Relaxed surfaces of KN6Ta3Hf2 (P-6m2)

Miller indices refer to the conventional cell with roughly a = 3.1 Å, c = 17.1 Å. A slab's termination, or an adsorbate's site, needn't be the most stable one. Unless it was free, the lattice is the bulk crystal's, which may come from another functional.

A (0001) slab (4 Hf, 2 K, 12 N and 6 Ta atoms), relaxed in r2SCAN:
24
Lattice="3.1035 0 0 0 5.3753 0 0 0 32.6483" pbc="T T F"
K 0 5.361 7.908
N 1.552 0.883 9.855
N 0 3.596 9.881
Ta 0 1.805 10.938
Ta 1.552 4.471 10.979
N 1.552 0.903 12.39
N 0 3.578 12.404
Hf 0 0.003 13.573
Hf 1.552 2.687 13.586
N 0 1.792 14.99
N 1.552 4.482 14.988
Ta 1.552 0.897 16.324
Ta 0 3.585 16.325
N 0 1.795 17.66
N 1.552 4.48 17.658
Hf 1.552 2.691 19.076
Hf 0 5.375 19.062
N 1.552 0.891 20.245
N 0 3.591 20.259
Ta 0 1.784 21.669
Ta 1.552 4.493 21.71
N 1.552 0.909 22.767
N 0 3.571 22.793
K 1.552 2.673 24.741

A (10-13) slab (10 Hf, 5 K, 30 N and 15 Ta atoms), relaxed in r2SCAN with the first 19 atoms held:
60
Lattice="3.1035 0 0 1.5517 18.8951 0 0 0 28.0058" pbc="T T F"
Ta 1.552 5.816 11.887
N 3.103 12.81 12.215
N 3.103 1.117 12.641
N 1.552 3.836 12.934
Ta 3.103 11.029 13.356
N 1.552 9.368 13.563
Ta 1.552 17.968 13.658
Hf 3.103 7.906 13.863
K 1.552 14.307 13.912
Hf 1.552 1.814 13.961
N 3.103 16.57 13.989
N 1.552 6.266 14.08
Ta 3.103 4.669 14.317
N 1.552 11.663 14.645
N 3.103 18.865 15.072
N 3.103 2.689 15.364
Ta 1.552 9.882 15.787
N 3.103 8.221 15.993
Ta 3.103 16.821 16.089
N 3.103 3.232 7.982
K 1.552 16.892 8.511
N 1.552 11.602 8.577
Ta 3.103 13.144 8.69
N 1.552 0.197 8.751
Ta 3.103 1.436 8.92
Hf 1.552 4.218 8.902
N 1.552 8.523 9.009
Hf 3.103 10.069 8.984
N 1.552 14.075 9.531
Ta 3.103 7.032 9.607
N 1.552 2.407 10.203
N 3.103 4.998 10.521
Ta 1.552 12.081 10.985
N 3.103 10.491 11.077
Ta 1.552 0.246 11.272
Hf 1.552 8.947 11.342
K 3.103 15.526 11.4
Hf 3.103 3.071 11.527
N 1.552 17.744 11.472
N 3.103 7.343 11.74
Hf 1.552 6.789 16.356
K 3.103 13.081 16.421
N 1.552 15.409 16.413
Hf 3.103 0.571 16.465
N 3.103 5.128 16.577
Ta 1.552 3.531 16.691
N 3.103 10.509 17.125
N 1.552 17.692 17.595
N 1.552 1.514 17.713
Ta 3.103 8.927 18.378
Ta 1.552 15.617 18.447
N 1.552 6.892 18.462
Hf 3.103 5.415 18.722
N 3.103 14.514 18.881
Ta 3.103 2.358 18.972
N 1.552 3.89 18.967
Hf 3.103 18.508 19.139
N 1.552 9.488 19.385
K 1.552 12.098 19.408
N 3.103 0.649 20.008

A (10-12) slab (10 Hf, 5 K, 30 N and 15 Ta atoms), relaxed in r2SCAN with the first 27 atoms held:
60
Lattice="3.1035 0 0 0 17.9138 0 0 0 29.5576" pbc="T T F"
N 0 17.746 12.146
Ta 0 12.171 12.271
K 1.552 15.494 12.377
N 1.552 10.553 12.701
N 1.552 4.987 12.828
N 0 2.253 12.908
Hf 0 9.145 13.197
N 1.552 12.974 13.462
N 1.552 7.55 13.635
Hf 1.552 3.123 14.12
Ta 0 6 14.086
Ta 0 0.366 14.192
N 1.552 16.94 14.71
Ta 1.552 11.365 14.834
K 0 14.688 14.941
N 0 9.746 15.265
N 0 4.181 15.392
N 1.552 1.447 15.471
Hf 1.552 8.339 15.761
N 0 12.167 16.026
N 0 6.744 16.198
Ta 1.552 5.193 16.65
Hf 0 2.316 16.684
Ta 1.552 17.474 16.756
N 0 16.133 17.274
Ta 0 10.558 17.398
K 1.552 13.881 17.505
N 0 3.718 8.052
Hf 1.552 4.771 8.889
Ta 0 2.049 9.231
N 1.552 0.786 9.293
K 0 16.471 9.346
Ta 1.552 12.811 9.87
N 0 11.316 9.971
N 1.552 3.194 10.333
N 0 5.793 10.304
Hf 1.552 9.924 10.648
N 0 13.809 10.796
N 0 8.374 11.102
Ta 1.552 6.841 11.502
Hf 0 4.042 11.577
Ta 1.552 1.197 11.691
N 1.552 3.361 17.911
N 1.552 8.949 17.875
N 0 0.654 18.03
Hf 0 7.558 18.334
N 1.552 11.369 18.619
N 1.552 5.929 18.751
Ta 0 4.361 19.116
Ta 0 16.522 19.271
Hf 1.552 1.331 19.449
N 1.552 15.465 19.84
Ta 1.552 9.934 20.08
N 0 7.983 20.429
N 0 2.537 20.468
K 0 13.215 20.655
Hf 1.552 6.546 20.813
N 0 10.637 20.993
N 0 5.091 21.307
Ta 1.552 3.619 21.488

A (20-23) slab (16 Hf, 8 K, 48 N and 24 Ta atoms), relaxed in r2SCAN with the first 40 atoms held:
96
Lattice="3.1035 0 0 1.5517 35.1149 0 0 0 28.2332" pbc="T T F"
Ta 1.552 1.677 11.815
N 1.552 26.05 12.042
N 1.552 11.11 12.199
N 3.103 0.378 12.429
Ta 3.103 24.536 12.606
N 1.552 5.568 12.733
Hf 3.103 9.743 12.797
N 1.552 13.58 12.782
Hf 1.552 21.67 12.85
K 3.103 33.263 12.824
N 3.103 2.848 13.012
Ta 1.552 29.941 12.96
Ta 3.103 18.925 13.123
N 1.552 8.184 13.35
N 3.103 28.359 13.507
N 1.552 17.627 13.737
Ta 3.103 6.67 13.914
N 3.103 22.817 14.041
K 3.103 15.397 14.132
Hf 1.552 26.991 14.105
N 3.103 30.829 14.09
Hf 1.552 3.804 14.158
Ta 1.552 12.075 14.268
N 1.552 20.097 14.32
Ta 3.103 1.059 14.431
N 3.103 25.432 14.658
N 3.103 10.493 14.815
N 3.103 34.876 15.045
Ta 1.552 23.919 15.221
N 3.103 4.951 15.349
Hf 1.552 9.125 15.413
N 3.103 12.963 15.398
K 1.552 32.646 15.439
Hf 3.103 21.052 15.466
N 1.552 2.231 15.628
Ta 3.103 29.324 15.576
Ta 1.552 18.308 15.739
N 3.103 7.566 15.966
N 1.552 27.741 16.123
N 3.103 17.01 16.353
N 3.103 3.952 8.046
Ta 3.103 20.307 8.145
K 3.103 16.823 8.416
N 1.552 18.997 8.384
Hf 1.552 5.048 8.821
N 1.552 21.556 8.976
Ta 1.552 13.159 9.243
Ta 3.103 2.373 9.349
N 3.103 11.65 9.437
N 1.552 1.094 9.538
K 1.552 34.001 9.711
N 3.103 14.209 10.035
N 3.103 6.177 10.153
Hf 1.552 10.305 10.209
Hf 3.103 22.415 10.257
N 1.552 3.573 10.362
Ta 1.552 19.592 10.54
Ta 3.103 30.395 10.521
N 3.103 8.804 10.748
N 1.552 28.909 10.74
N 3.103 18.274 11.097
Ta 1.552 7.313 11.272
K 1.552 16.059 11.449
N 1.552 31.461 11.357
Hf 3.103 4.519 11.549
N 1.552 23.437 11.469
Hf 3.103 27.56 11.517
N 3.103 20.789 11.611
Ta 3.103 12.646 11.699
Ta 1.552 6.042 16.45
N 1.552 22.214 16.665
Hf 3.103 26.405 16.728
N 1.552 30.216 16.731
Ta 1.552 0.315 17.008
Hf 3.103 3.054 16.991
Ta 3.103 11.66 16.976
N 3.103 19.571 17
K 1.552 15.022 17.31
N 1.552 24.842 17.284
N 1.552 9.736 17.467
N 1.552 34.419 17.653
N 1.552 12.423 17.831
Ta 3.103 23.337 17.78
N 1.552 4.314 17.931
Hf 3.103 8.345 17.976
Hf 1.552 20.591 18.088
Ta 1.552 28.917 18.305
N 1.552 6.928 18.578
K 3.103 32.238 18.643
N 3.103 27.023 18.777
Ta 3.103 5.466 18.869
N 3.103 29.692 19.161
N 3.103 21.589 19.261
Hf 1.552 25.625 19.299
N 3.103 24.214 19.908
Ta 1.552 22.751 20.205

A (10-10) slab (8 Hf, 4 K, 24 N and 12 Ta atoms), relaxed in r2SCAN with the first 24 atoms held:
48
Lattice="3.1035 0 0 0 17.0883 0 0 0 27.2066" pbc="T T F"
N 1.552 2.079 11.364
N 1.552 4.617 11.364
Ta 1.552 8.544 11.364
N 1.552 12.472 11.364
N 1.552 15.009 11.364
K 0 0 12.259
Hf 0 5.81 12.259
Hf 0 11.278 12.259
Ta 1.552 3.202 13.155
N 1.552 7.201 13.155
N 1.552 9.888 13.155
Ta 1.552 13.886 13.155
N 0 2.079 14.051
N 0 4.617 14.051
Ta 0 8.544 14.051
N 0 12.472 14.051
N 0 15.009 14.051
K 1.552 0 14.947
Hf 1.552 5.81 14.947
Hf 1.552 11.278 14.947
Ta 0 3.202 15.843
N 0 7.201 15.843
N 0 9.888 15.843
Ta 0 13.886 15.843
Ta 1.552 3.384 8.018
Ta 1.552 13.705 8.018
N 0 2.219 8.539
N 0 4.834 8.497
N 0 12.255 8.497
N 0 14.87 8.539
K 1.552 0 9.119
Hf 1.552 5.883 9.623
Hf 1.552 11.206 9.623
Ta 0 3.249 10.529
N 0 7.207 10.506
N 0 9.881 10.506
Ta 0 13.839 10.529
N 1.552 2.131 16.553
N 1.552 14.957 16.553
Ta 1.552 8.544 16.675
N 1.552 4.734 16.79
N 1.552 12.355 16.79
Hf 0 5.972 17.62
Hf 0 11.116 17.62
K 0 0 17.732
N 1.552 7.199 18.537
N 1.552 9.89 18.537
Ta 0 8.544 19.181
